Relaxed surfaces of CsAs2Os8Ti6Al8Ru8 (P4/mmm)

Miller indices refer to the conventional cell with roughly a = 4.3 Å, c = 28.2 Å. A slab's termination, or an adsorbate's site, needn't be the most stable one. Unless it was free, the lattice is the bulk crystal's, which may come from another functional.

A (100) slab (24 Al, 6 As, 3 Cs, 24 Os, 24 Ru and 18 Ti atoms), relaxed in r2SCAN with the first 33 atoms held:
99
Lattice="4.2821 0 0 0 28.1782 0 0 0 27.0853" pbc="T T F"
Cs 0 0 12.472
Os 2.141 3.57 12.472
Ti 0 5.034 12.472
Os 2.141 6.628 12.472
Ti 0 8.201 12.472
Ru 2.141 9.667 12.472
Al 0 11.16 12.472
Ru 2.141 12.604 12.472
Al 0 14.089 12.472
Ru 2.141 15.574 12.472
Al 0 17.019 12.472
Ru 2.141 18.511 12.472
Ti 0 19.977 12.472
Os 2.141 21.55 12.472
Ti 0 23.144 12.472
Os 2.141 24.608 12.472
As 2.141 2.308 14.613
Os 0 3.57 14.613
Ti 2.141 5.174 14.613
Os 0 6.628 14.613
Al 2.141 8.185 14.613
Ru 0 9.667 14.613
Al 2.141 11.151 14.613
Ru 0 12.604 14.613
Al 2.141 14.089 14.613
Ru 0 15.574 14.613
Al 2.141 17.027 14.613
Ru 0 18.511 14.613
Al 2.141 19.993 14.613
Os 0 21.55 14.613
Ti 2.141 23.005 14.613
Os 0 24.608 14.613
As 2.141 25.87 14.613
Cs 0 0 8.089
Ti 0 5.175 8.143
Ti 0 23.003 8.143
Os 2.141 6.66 8.227
Ru 2.141 9.747 8.247
Al 0 11.198 8.218
Al 0 16.981 8.218
Ru 2.141 18.431 8.247
Os 2.141 21.518 8.227
Ti 0 8.256 8.256
Ru 2.141 12.624 8.263
Al 0 14.089 8.264
Ru 2.141 15.554 8.263
Ti 0 19.922 8.256
Os 2.141 3.769 8.367
Os 2.141 24.41 8.367
Os 0 3.641 10.212
Os 0 24.538 10.212
Ti 2.141 5.207 10.317
Os 0 6.661 10.313
Al 2.141 8.224 10.341
Ru 0 9.66 10.337
Ru 0 18.518 10.337
Al 2.141 19.954 10.341
Os 0 21.518 10.313
Ti 2.141 22.971 10.317
As 2.141 2.261 10.363
Al 2.141 11.162 10.377
Ru 0 12.603 10.358
Al 2.141 14.089 10.387
Ru 0 15.575 10.358
Al 2.141 17.016 10.377
As 2.141 25.917 10.363
Ti 0 5.109 16.749
Os 2.141 6.646 16.747
Ru 2.141 9.667 16.736
Al 0 11.165 16.743
Ru 2.141 12.606 16.712
Al 0 14.089 16.716
Ru 2.141 15.573 16.712
Al 0 17.013 16.743
Ru 2.141 18.511 16.736
Os 2.141 21.532 16.747
Ti 0 23.069 16.749
Os 2.141 3.636 16.793
Ti 0 8.237 16.759
Ti 0 19.942 16.759
Os 2.141 24.542 16.793
Cs 0 0 17.227
Os 0 3.758 18.773
Os 0 6.757 18.842
Al 2.141 11.173 18.827
Ru 0 12.627 18.821
Al 2.141 14.089 18.803
Ru 0 15.551 18.821
Al 2.141 17.006 18.827
Os 0 21.422 18.842
Os 0 24.421 18.773
Al 2.141 8.232 18.902
Ru 0 9.658 18.87
Ru 0 18.52 18.87
Al 2.141 19.946 18.902
Ti 2.141 5.322 18.983
Ti 2.141 22.856 18.983
As 2.141 2.698 19.172
As 2.141 25.48 19.172

A (101) slab (24 Al, 6 As, 3 Cs, 24 Os, 24 Ru and 18 Ti atoms), relaxed in r2SCAN with the first 45 atoms held:
99
Lattice="4.2821 0 0 0 28.5017 0 0 0 30.3142" pbc="T T F"
As 2.141 1.317 12.424
Al 0 16.182 12.517
Os 0 2.565 12.613
Ru 2.141 17.657 12.741
Ti 2.141 4.15 12.854
Ti 0 19.107 12.961
Os 0 5.588 13.073
Os 2.141 20.662 13.198
Al 2.141 7.127 13.307
Ti 0 22.238 13.437
Ru 0 8.593 13.529
Os 2.141 23.685 13.657
Al 2.141 10.06 13.752
Ru 0 11.496 13.97
Al 2.141 12.964 14.194
Cs 0 27.215 14.194
Ru 0 14.432 14.417
Al 2.141 15.868 14.635
Os 2.141 2.243 14.73
Ti 0 3.69 14.95
Ru 0 17.336 14.858
Al 2.141 18.801 15.081
Os 2.141 5.266 15.189
Os 0 20.341 15.314
Ti 0 6.821 15.426
Ti 2.141 21.779 15.533
Ru 2.141 8.271 15.646
Os 0 23.364 15.774
Al 0 9.746 15.87
As 2.141 24.612 15.964
Ru 2.141 11.174 16.087
Al 0 12.642 16.31
Ru 2.141 14.111 16.533
As 2.141 0.673 16.657
Os 0 1.921 16.847
Al 0 15.539 16.75
Ru 2.141 17.014 16.975
Ti 2.141 3.506 17.088
Ti 0 18.464 17.195
Os 0 4.944 17.306
Os 2.141 20.019 17.431
Al 2.141 6.484 17.54
Ti 0 21.595 17.671
Ru 0 7.949 17.763
Os 2.141 23.042 17.891
As 2.141 2.353 7.986
Os 0 3.354 8.532
Ti 2.141 4.933 8.557
Os 0 6.337 8.909
Al 2.141 7.807 9.073
Ru 0 9.217 9.318
Al 2.141 10.712 9.59
Ru 0 12.152 9.814
Cs 0 28.034 9.751
Al 2.141 13.598 10.054
Ru 0 15.052 10.247
Os 2.141 2.949 10.468
Al 2.141 16.494 10.461
Ti 0 4.401 10.734
Ru 0 18.013 10.652
Al 2.141 19.438 10.842
Os 2.141 5.921 10.964
Os 0 20.9 11.125
Ti 0 7.495 11.192
Ti 2.141 22.356 11.214
Ru 2.141 8.909 11.43
As 2.141 25.012 11.447
Al 0 10.392 11.646
Os 0 23.892 11.659
Ru 2.141 11.814 11.896
Al 0 13.285 12.11
Ru 2.141 14.75 12.341
Al 2.141 9.426 17.942
Ru 0 10.85 18.18
Al 2.141 12.323 18.369
Ru 0 13.785 18.623
Cs 0 26.57 18.686
Os 2.141 1.84 18.847
Al 2.141 15.212 18.818
Ru 0 16.688 19.086
Ti 0 3.145 19.202
Al 2.141 18.107 19.294
Os 2.141 4.639 19.379
Ti 0 6.222 19.587
Os 0 19.647 19.559
Ru 2.141 7.699 19.834
Ti 2.141 21.082 19.774
Al 0 9.131 20.086
Os 0 22.592 20.139
Ru 2.141 10.55 20.25
As 2.141 23.951 20.194
Al 0 11.998 20.473
Ru 2.141 13.444 20.69
Al 0 14.845 20.951
Ru 2.141 16.28 21.138
Ti 0 17.748 21.353
Os 2.141 19.312 21.619
Ti 0 20.748 21.937
Os 2.141 22.165 21.937

A (112) slab (32 Al, 8 As, 4 Cs, 32 Os, 32 Ru and 24 Ti atoms), relaxed in r2SCAN:
132
Lattice="6.0558 0 0 0 28.8216 0 0 0 27.7419" pbc="T T F"
Al 0 7.42 8.094
Ti 3.028 7.204 8.158
Os 1.29 2.97 8.596
Os 4.766 2.97 8.596
Ru 1.4 15.294 8.611
Ru 4.656 15.294 8.611
Ti 3.028 22.135 8.551
Ti 0 22.209 8.631
Al 3.028 10.376 8.913
As 3.028 24.879 8.903
Os 1.355 5.465 9.028
Os 4.701 5.465 9.028
Al 0 10.357 8.953
Cs 0 27.556 8.987
Ru 1.478 17.918 9.29
Ru 4.578 17.918 9.29
As 3.028 1.259 9.375
Al 0 13.384 9.622
Al 3.028 13.443 9.556
Ru 1.539 8.54 9.704
Ru 4.517 8.54 9.704
Os 1.501 20.573 9.675
Os 4.554 20.573 9.675
Os 1.47 23.571 10.189
Os 4.586 23.571 10.189
Ti 3.028 3.829 10.273
Al 3.028 16.109 10.354
Ti 0 3.647 10.501
Ru 1.521 11.526 10.469
Ru 4.535 11.526 10.469
Al 0 16.135 10.458
Al 3.028 6.716 10.885
Ti 0 6.785 10.948
Ti 3.028 18.846 10.995
Al 0 18.886 11.072
Os 1.529 1.866 11.421
Os 4.526 1.866 11.421
Ru 1.522 14.349 11.414
Ru 4.534 14.349 11.414
Ti 0 21.765 11.525
Ti 3.028 21.955 11.521
Al 0 9.708 11.621
Al 3.028 9.701 11.615
As 0 24.601 11.968
Os 1.53 4.904 12.081
Os 4.525 4.904 12.081
Ru 1.527 17.181 12.168
Ru 4.529 17.181 12.168
Cs 3.028 26.86 12.236
Al 3.028 12.547 12.433
Al 0 12.554 12.435
As 0 0.306 12.678
Ru 1.516 7.869 12.672
Ru 4.54 7.869 12.672
Os 1.522 20.133 12.755
Os 4.534 20.133 12.755
Ti 3.028 2.976 13.198
Al 0 15.365 13.245
Ti 0 3.069 13.273
Al 3.028 15.38 13.255
Os 1.503 23.099 13.292
Os 4.552 23.099 13.292
Ru 1.511 10.744 13.438
Ru 4.545 10.744 13.438
Al 0 6.095 13.821
Ti 3.028 6.126 13.835
Ti 0 18.242 13.907
Al 3.028 18.273 13.921
Ru 1.517 13.624 14.304
Ru 4.539 13.624 14.304
Os 1.525 1.269 14.45
Os 4.531 1.269 14.45
Al 0 8.988 14.487
Al 3.028 9.003 14.497
Ti 3.028 21.299 14.469
Ti 0 21.392 14.544
Os 1.506 4.236 14.987
Os 4.55 4.236 14.987
Ru 1.512 16.499 15.07
Ru 4.544 16.499 15.07
As 3.028 24.062 15.064
Al 0 11.822 15.309
Al 3.028 11.814 15.307
Cs 0 26.329 15.506
Ru 1.501 7.187 15.574
Ru 4.555 7.187 15.574
Os 1.498 19.464 15.661
Os 4.558 19.464 15.661
As 3.028 28.589 15.773
Al 0 14.667 16.127
Al 3.028 14.661 16.121
Ti 0 2.413 16.221
Ti 3.028 2.604 16.217
Ru 1.506 10.02 16.328
Ru 4.55 10.02 16.328
Os 1.499 22.502 16.321
Os 4.557 22.502 16.321
Ti 0 5.522 16.747
Al 3.028 5.482 16.67
Ti 3.028 17.583 16.794
Al 0 17.652 16.857
Ti 3.028 20.721 17.241
Al 3.028 8.233 17.284
Ru 1.507 12.842 17.273
Ru 4.549 12.842 17.273
Al 0 8.26 17.388
Ti 0 20.539 17.469
Os 1.558 0.797 17.553
Os 4.498 0.797 17.553
Ru 1.489 15.828 18.038
Ru 4.567 15.828 18.038
Os 1.527 3.795 18.067
Os 4.529 3.795 18.067
Al 3.028 10.984 18.12
Al 0 10.925 18.186
As 0 23.109 18.367
Ru 1.55 6.45 18.452
Ru 4.506 6.45 18.452
Os 1.673 18.903 18.714
Os 4.383 18.903 18.714
Al 0 13.992 18.828
Al 3.028 14.011 18.789
Cs 3.028 25.634 18.755
As 0 28.311 18.839
Ti 3.028 2.159 19.111
Ru 1.628 9.074 19.131
Ru 4.428 9.074 19.131
Os 1.738 21.398 19.146
Os 4.318 21.398 19.146
Ti 0 2.233 19.191
Al 3.028 16.948 19.648
Ti 0 17.164 19.584

A (201) slab (40 Al, 10 As, 5 Cs, 40 Os, 40 Ru and 30 Ti atoms), relaxed in r2SCAN with the first 60 atoms held:
165
Lattice="4.2821 0 0 0 56.5188 0 0 0 26.8797" pbc="T T F"
Ru 0 15.367 11.505
Ru 2.141 43.627 11.505
Al 2.141 16.816 11.615
Al 0 45.067 11.614
Ru 0 18.295 11.727
Ru 2.141 46.555 11.727
Al 2.141 19.773 11.84
Ti 0 48.017 11.838
Os 0 21.326 11.958
Os 2.141 49.586 11.958
Ti 2.141 22.776 12.068
Ti 0 51.175 12.078
Os 0 24.375 12.189
Os 2.141 52.635 12.189
As 2.141 25.634 12.285
Cs 0 56.194 12.46
As 2.141 30.236 12.635
Os 2.141 3.235 12.73
Os 0 31.495 12.73
Ti 0 4.695 12.841
Ti 2.141 33.094 12.852
Os 2.141 6.284 12.962
Os 0 34.544 12.962
Ti 0 7.853 13.081
Al 2.141 36.097 13.08
Ru 2.141 9.315 13.192
Ru 0 37.574 13.192
Al 0 10.803 13.305
Al 2.141 39.054 13.305
Ru 2.141 12.243 13.415
Ru 0 40.503 13.415
Al 0 13.724 13.527
Al 2.141 41.984 13.527
Ru 2.141 15.205 13.64
Ru 0 43.465 13.64
Al 0 16.645 13.749
Al 2.141 44.913 13.75
Ru 2.141 18.133 13.862
Ru 0 46.393 13.862
Ti 0 19.596 13.973
Al 2.141 47.87 13.975
Os 2.141 21.164 14.093
Os 0 49.423 14.093
Ti 0 22.753 14.213
Ti 2.141 50.874 14.203
Os 2.141 24.213 14.324
Os 0 52.472 14.324
As 2.141 53.731 14.42
Cs 0 27.773 14.595
As 2.141 1.815 14.77
Os 0 3.073 14.865
Os 2.141 31.333 14.865
Ti 2.141 4.672 14.987
Ti 0 32.792 14.976
Os 0 6.122 15.097
Os 2.141 34.382 15.097
Al 2.141 7.675 15.215
Ti 0 35.95 15.216
Ru 0 9.153 15.327
Ru 2.141 37.412 15.327
As 2.141 30.941 8.128
Cs 0 0.053 8.224
Ti 0 5.142 8.546
Ti 2.141 33.555 8.509
Os 0 31.976 8.602
Os 2.141 3.744 8.657
Os 2.141 6.628 8.737
Os 0 34.985 8.759
Al 2.141 36.462 8.807
Ti 0 8.22 8.888
Ru 0 37.888 8.946
Ru 2.141 9.715 8.988
Al 0 11.166 9.065
Al 2.141 39.394 9.108
Ru 2.141 12.586 9.215
Ru 0 40.844 9.219
Al 0 14.04 9.319
Al 2.141 42.299 9.329
Ru 2.141 15.5 9.42
Ru 0 43.773 9.428
Al 0 16.94 9.48
Al 2.141 45.235 9.524
Ru 2.141 18.397 9.63
Ru 0 46.755 9.612
Al 2.141 48.188 9.699
Ti 0 19.884 9.78
Os 2.141 21.482 9.873
Ti 0 22.981 9.925
Os 0 49.663 9.879
Ti 2.141 51.13 9.854
As 2.141 53.802 9.888
Cs 0 28.178 10.009
Os 2.141 24.3 10.19
Os 0 52.696 10.185
As 2.141 2.074 10.525
Os 0 3.464 10.52
Os 2.141 31.719 10.563
Ti 2.141 5.025 10.706
Ti 0 33.185 10.718
Os 0 6.478 10.815
Os 2.141 34.718 10.833
Ti 0 36.307 10.942
Al 2.141 8.037 10.957
Ru 0 9.469 11.071
Ru 2.141 37.732 11.078
Al 2.141 10.967 11.212
Al 0 39.227 11.183
Ru 0 12.405 11.306
Ru 2.141 40.67 11.321
Al 2.141 13.887 11.443
Al 0 42.149 11.424
Al 2.141 10.641 15.4
Al 0 38.891 15.431
Ru 0 12.077 15.525
Ru 2.141 40.343 15.507
Al 2.141 13.562 15.603
Al 0 41.82 15.627
Ru 0 15.039 15.746
Ru 2.141 43.3 15.728
Al 2.141 16.475 15.84
Al 0 44.742 15.872
Ru 0 17.97 15.982
Ru 2.141 46.236 15.976
Al 2.141 19.399 16.094
Ti 0 47.661 16.113
Os 0 20.958 16.238
Os 2.141 49.25 16.221
Ti 2.141 22.412 16.349
Ti 0 50.784 16.336
Os 0 23.953 16.544
Os 2.141 52.25 16.489
As 2.141 25.311 16.551
Os 2.141 3.146 16.863
Os 0 31.309 16.881
Ti 0 4.467 17.131
Cs 0 55.793 17.064
Os 2.141 5.969 17.18
As 2.141 30.224 17.169
Ti 2.141 32.871 17.206
Os 0 34.322 17.181
Ti 0 7.569 17.275
Ru 2.141 9.062 17.411
Al 2.141 35.794 17.359
Ru 0 37.224 17.44
Al 2.141 38.749 17.515
Al 0 10.512 17.561
Ru 2.141 11.942 17.615
Ru 0 40.198 17.612
Al 0 13.397 17.725
Al 2.141 41.663 17.703
Ru 2.141 14.849 17.835
Ru 0 43.122 17.831
Al 2.141 44.573 17.944
Al 0 16.268 17.99
Ru 2.141 17.718 18.066
Ru 0 46.081 18.108
Ti 0 19.205 18.165
Al 2.141 47.508 18.246
Os 2.141 20.788 18.313
Os 0 48.985 18.296
Os 2.141 23.652 18.419
Ti 0 22.259 18.511
Ti 2.141 50.416 18.545
Os 0 51.994 18.452
As 2.141 53.03 18.923

A (113) slab (32 Al, 8 As, 4 Cs, 32 Os, 32 Ru and 24 Ti atoms), relaxed in r2SCAN with the first 47 atoms held:
132
Lattice="6.0558 0 0 3.0279 29.6062 0 0 0 27.3211" pbc="T T F"
Os 4.542 28.824 11.434
Os 7.57 28.824 11.434
Cs 6.056 24.961 11.78
Ti 3.028 16.227 12.146
Os 4.542 21.099 12.126
Os 7.57 21.099 12.126
Ru 1.514 11.572 12.236
Ru 4.542 11.572 12.236
Al 6.056 16.242 12.15
Al 3.028 6.897 12.32
Al 6.056 6.905 12.322
Os 1.514 2.128 12.373
Os 4.542 2.128 12.373
As 3.028 27.158 12.488
Ru 1.514 14.367 13.137
Ru 4.542 14.367 13.137
Ti 6.056 19.108 13.075
Ti 3.028 19.241 13.117
Al 3.028 9.693 13.221
Al 6.056 9.693 13.221
Ti 3.028 0.146 13.325
Ru 1.514 5.02 13.305
Ru 4.542 5.02 13.305
Ti 6.056 0.279 13.367
As 6.056 21.835 13.954
Al 3.028 12.489 14.122
Al 6.056 12.482 14.12
Os 4.542 17.259 14.069
Os 7.57 17.259 14.069
Ru 1.514 7.815 14.206
Ru 4.542 7.815 14.206
Al 6.056 3.145 14.291
Ti 3.028 3.16 14.296
Os 4.542 27.894 14.316
Os 7.57 27.894 14.316
Cs 3.028 24.032 14.662
Al 3.028 15.313 15.032
Ti 6.056 15.298 15.028
Os 4.542 20.17 15.007
Os 7.57 20.17 15.007
Ru 1.514 10.643 15.118
Ru 4.542 10.643 15.118
Al 3.028 5.976 15.204
Al 6.056 5.968 15.201
Os 1.514 1.199 15.254
Os 4.542 1.199 15.254
As 6.056 26.229 15.37
Os 4.485 19.259 8.447
Os 7.626 19.259 8.447
As 6.056 23.262 8.361
Cs 3.028 25.96 8.508
Al 6.056 5.003 8.643
Ru 1.362 9.846 8.624
Ru 4.694 9.846 8.624
Al 3.028 14.056 8.623
Al 6.056 14.146 8.579
Os 1.298 0.549 8.695
Os 4.758 0.549 8.695
Ti 3.028 4.797 8.678
Os 4.322 21.782 9.002
Os 7.79 21.782 9.002
Ti 6.056 17.255 9.242
Ru 1.449 12.271 9.339
Ru 4.607 12.271 9.339
Al 3.028 17.163 9.257
As 6.056 28.392 9.346
Os 1.356 2.979 9.391
Os 4.7 2.979 9.391
Al 3.028 7.969 9.436
Al 6.056 7.845 9.538
Ru 4.538 15.31 10.164
Ru 7.574 15.31 10.164
Ti 6.056 20.189 10.23
Ru 1.555 5.953 10.321
Ru 4.501 5.953 10.321
Ti 3.028 19.926 10.311
Ti 3.028 1.247 10.471
Al 3.028 10.555 10.483
Ti 6.056 1.056 10.647
Al 6.056 10.534 10.575
As 3.028 22.705 10.991
Al 3.028 13.388 11.231
Os 4.569 18.147 11.177
Os 7.542 18.147 11.177
Al 6.056 13.42 11.255
Al 3.028 4.054 11.381
Ti 6.056 4.126 11.434
Ru 1.526 8.696 11.359
Ru 4.53 8.696 11.359
Ru 1.531 13.478 16.024
Ru 4.525 13.478 16.024
Ti 3.028 18.172 15.971
Ti 6.056 18.276 15.976
Ru 1.509 4.089 16.148
Ru 4.547 4.089 16.148
Al 6.056 8.747 16.075
Al 3.028 8.771 16.094
Ti 3.028 28.853 16.209
Ti 6.056 29.015 16.235
Al 6.056 11.628 16.808
Al 3.028 11.583 16.892
As 3.028 20.868 16.878
Os 4.538 16.271 17.043
Os 7.574 16.271 17.043
Al 3.028 2.261 17.07
Ti 6.056 2.3 17.116
Ru 1.525 6.851 17.186
Ru 4.531 6.851 17.186
Os 4.6 27.083 17.312
Os 7.512 27.083 17.312
Ti 3.028 14.195 17.948
Al 6.056 14.354 17.906
Os 4.521 19.034 17.89
Os 7.591 19.034 17.89
Cs 6.056 23.044 17.899
Al 3.028 4.933 18.012
Al 6.056 4.978 18.047
Ru 1.472 9.89 17.99
Ru 4.584 9.89 17.99
Os 1.531 0.356 18.188
Os 4.525 0.356 18.188
As 3.028 25.59 18.336
Al 6.056 8.029 18.722
Al 3.028 8.092 18.709
Ru 1.398 12.359 18.742
Ru 4.658 12.359 18.742
Ti 6.056 17.258 18.816
Ti 3.028 17.397 18.841
Ru 1.502 2.947 18.91
Ru 4.554 2.947 18.91
Ti 6.056 28.228 19.057
Ti 3.028 28.294 19.119

A (203) slab (40 Al, 10 As, 5 Cs, 40 Os, 40 Ru and 30 Ti atoms), relaxed in r2SCAN with the first 105 atoms held:
165
Lattice="4.2821 0 0 0 57.802 0 0 0 31.7737" pbc="T T F"
Os 0 20.536 12.467
Os 0 2.053 12.646
Ru 2.141 11.337 12.566
Os 2.141 30.954 12.646
Ru 0 40.238 12.566
Ti 2.141 21.953 12.79
Al 0 12.785 12.896
Al 2.141 41.686 12.896
Ti 2.141 3.617 13.002
Ti 0 32.382 12.971
Os 0 23.517 13.146
Ru 2.141 14.233 13.226
Ru 0 43.134 13.226
Os 0 5.035 13.325
Os 2.141 33.936 13.325
As 2.141 24.747 13.427
Al 0 15.641 13.547
Al 2.141 44.55 13.549
Al 2.141 6.553 13.671
Ti 0 35.469 13.675
Ru 2.141 17.096 13.879
Ru 0 45.997 13.879
Cs 0 55.899 13.94
Ru 0 7.998 14.001
Ru 2.141 36.899 14.001
Ti 0 18.526 14.205
Al 2.141 47.442 14.208
Al 2.141 9.445 14.33
Al 0 38.354 14.332
As 2.141 29.248 14.453
Os 2.141 20.06 14.554
Os 0 48.961 14.554
Os 2.141 1.577 14.733
Ru 0 10.861 14.653
Os 0 30.478 14.733
Ru 2.141 39.762 14.653
Ti 0 21.614 14.908
Ti 2.141 50.379 14.877
Al 2.141 12.309 14.983
Al 0 41.21 14.983
Ti 0 3.005 15.058
Ti 2.141 32.042 15.089
Os 2.141 23.041 15.234
Os 0 51.942 15.234
Ru 0 13.757 15.313
Ru 2.141 42.658 15.313
Os 2.141 4.559 15.413
Os 0 33.46 15.413
As 2.141 53.173 15.514
Al 2.141 15.173 15.636
Al 0 44.067 15.634
Ti 0 6.092 15.762
Al 2.141 34.978 15.759
Ru 0 16.62 15.966
Cs 0 26.522 16.027
Ru 2.141 45.521 15.966
Ru 2.141 7.522 16.088
Ru 0 36.423 16.088
Al 2.141 18.065 16.295
Ti 0 46.951 16.292
Al 0 8.977 16.42
Al 2.141 37.87 16.418
As 2.141 57.673 16.54
Os 0 19.584 16.642
Os 2.141 48.485 16.642
Ru 2.141 10.385 16.741
Ru 0 39.286 16.741
Os 0 1.102 16.821
Os 2.141 30.003 16.821
Ti 2.141 21.002 16.965
Ti 0 50.039 16.996
Al 0 11.833 17.071
Ti 0 31.43 17.146
Al 2.141 40.734 17.071
Ti 2.141 2.665 17.177
Os 0 22.565 17.321
Os 2.141 51.466 17.321
Ru 2.141 13.281 17.401
Ru 0 42.182 17.401
Os 0 4.083 17.5
Os 2.141 32.984 17.5
As 2.141 23.796 17.602
Al 0 14.69 17.722
Al 2.141 43.599 17.724
Al 2.141 5.601 17.846
Ti 0 34.517 17.85
Ru 2.141 16.145 18.054
Ru 0 45.046 18.054
Cs 0 54.947 18.115
Ru 0 7.046 18.176
Ru 2.141 35.947 18.176
Ti 0 17.574 18.38
Al 2.141 46.491 18.383
Al 2.141 8.493 18.505
Al 0 37.402 18.507
Os 2.141 19.108 18.729
Os 0 48.009 18.729
Ru 0 9.909 18.828
Ru 2.141 38.81 18.828
Os 2.141 0.626 18.908
Ti 0 20.662 19.083
Ti 2.141 49.427 19.052
Ti 0 2.053 19.233
Al 2.141 11.358 19.158
Al 0 40.259 19.158
As 2.141 2.297 7.937
Os 0 3.243 8.583
Ti 2.141 4.794 8.761
Os 0 6.146 9.234
Cs 0 57.496 9.418
Al 2.141 7.582 9.501
Ru 0 8.951 9.845
As 2.141 30.57 10.098
Al 2.141 10.409 10.203
Os 2.141 2.642 10.488
Ru 0 11.828 10.532
Os 0 31.518 10.721
Ti 0 4.039 10.896
Al 2.141 13.261 10.867
Ti 2.141 33.102 10.853
Os 2.141 5.544 11.249
Ru 0 14.699 11.18
Os 0 34.488 11.326
Al 2.141 16.127 11.514
Ti 0 7.088 11.601
Cs 0 27.653 11.645
Al 2.141 35.944 11.576
Ru 0 17.628 11.834
Ru 2.141 8.483 11.931
Ru 0 37.335 11.932
Al 2.141 19.057 12.118
As 2.141 0.856 12.26
Al 0 9.943 12.254
Al 2.141 38.819 12.285
Os 2.141 22.071 19.435
Os 2.141 3.562 19.537
Ru 0 12.804 19.467
Ru 2.141 41.697 19.457
Os 0 50.919 19.478
As 2.141 52.273 19.669
Al 2.141 14.208 19.766
Al 0 43.092 19.792
Ti 0 5.147 19.854
Ru 0 15.666 20.136
Ru 2.141 44.524 20.082
Ru 2.141 6.601 20.223
Al 2.141 17.063 20.447
Ti 0 45.986 20.395
Al 0 8.032 20.581
Os 0 18.581 20.828
Os 2.141 47.534 20.753
Ru 2.141 9.437 20.878
Al 0 10.883 21.191
Ti 2.141 19.99 21.15
Ti 0 48.96 21.173
Os 2.141 50.365 21.279
Ru 2.141 12.318 21.522
Os 0 21.468 21.612
As 2.141 22.809 21.778
Al 0 13.693 21.862
Ru 2.141 15.114 22.158
Ti 0 16.555 22.475
Os 2.141 18.093 22.855
Ti 0 19.504 23.281
Os 2.141 20.913 23.394

A (102) slab (24 Al, 6 As, 3 Cs, 24 Os, 24 Ru and 18 Ti atoms), relaxed in r2SCAN with the first 65 atoms held:
99
Lattice="4.2821 0 0 0 29.4509 0 0 0 33.1075" pbc="T T F"
Al 2.141 15.668 12.47
Os 0 1.548 12.654
Al 0 9.432 12.813
Ru 0 17.088 12.902
Ti 2.141 3.082 13.12
Ru 2.141 10.814 13.233
Al 2.141 18.506 13.333
Os 0 4.474 13.543
Al 0 12.235 13.664
Cs 0 26.96 13.664
Os 0 19.996 13.786
Al 2.141 5.964 13.996
Ru 2.141 13.656 14.096
Ti 2.141 21.388 14.209
Ru 0 7.382 14.427
Al 0 15.038 14.516
Os 2.141 0.925 14.703
Os 0 22.922 14.675
Al 2.141 8.802 14.859
Ru 2.141 16.466 14.95
As 2.141 24.13 15.042
Ti 0 2.326 15.128
Ru 0 10.191 15.281
Ti 0 17.869 15.377
Os 2.141 3.851 15.592
Al 2.141 11.612 15.713
Os 2.141 19.374 15.834
Ti 0 5.356 16.049
Ru 0 13.033 16.145
Ti 0 20.899 16.298
As 2.141 28.546 16.384
Ru 2.141 6.759 16.476
Al 2.141 14.423 16.567
Os 2.141 22.299 16.723
Os 0 0.303 16.751
Al 0 8.187 16.91
Ru 0 15.843 16.999
Ti 2.141 1.837 17.217
Ru 2.141 9.569 17.33
Al 2.141 17.261 17.43
Os 0 3.228 17.64
Al 0 10.99 17.762
Cs 0 25.715 17.762
Os 0 18.751 17.883
Al 2.141 4.719 18.093
Ru 2.141 12.411 18.193
Ti 2.141 20.143 18.306
Ru 0 6.136 18.524
Al 0 13.793 18.613
Os 0 21.677 18.772
Os 2.141 29.131 18.8
Al 2.141 7.556 18.956
Ru 2.141 15.221 19.047
As 2.141 22.884 19.139
Ti 0 1.081 19.225
Ru 0 8.946 19.378
Ti 0 16.624 19.474
Os 2.141 2.606 19.689
Al 2.141 10.367 19.81
Os 2.141 18.129 19.931
Ti 0 4.111 20.146
Ru 0 11.788 20.242
Ti 0 19.653 20.395
Ru 2.141 5.514 20.573
Al 2.141 13.178 20.664
As 2.141 2.121 7.974
Os 0 3.019 8.686
Ti 2.141 4.553 8.971
Cs 0 28.873 9.272
Os 0 5.868 9.54
Al 2.141 7.281 9.906
Ru 0 8.623 10.345
Os 2.141 2.286 10.544
Al 2.141 10.053 10.809
Ti 0 3.651 11.049
Ru 0 11.444 11.237
Os 2.141 5.127 11.507
Al 2.141 12.849 11.672
Ti 0 6.64 11.966
Ru 0 14.253 12.082
As 2.141 0.38 12.184
Ru 2.141 8.009 12.395
Os 2.141 21.035 20.845
Al 0 6.944 20.995
Ru 0 14.599 21.098
Ru 2.141 8.324 21.389
Al 2.141 15.971 21.505
Al 0 9.744 21.807
Os 0 17.458 21.99
Ru 2.141 11.149 22.248
Ti 2.141 18.841 22.41
Al 0 12.507 22.69
Os 0 20.283 22.975
Ru 2.141 13.909 23.091
As 2.141 21.61 23.232
Ti 0 15.325 23.494
Os 2.141 16.833 23.98
Ti 0 18.209 24.501
Os 2.141 19.607 24.712
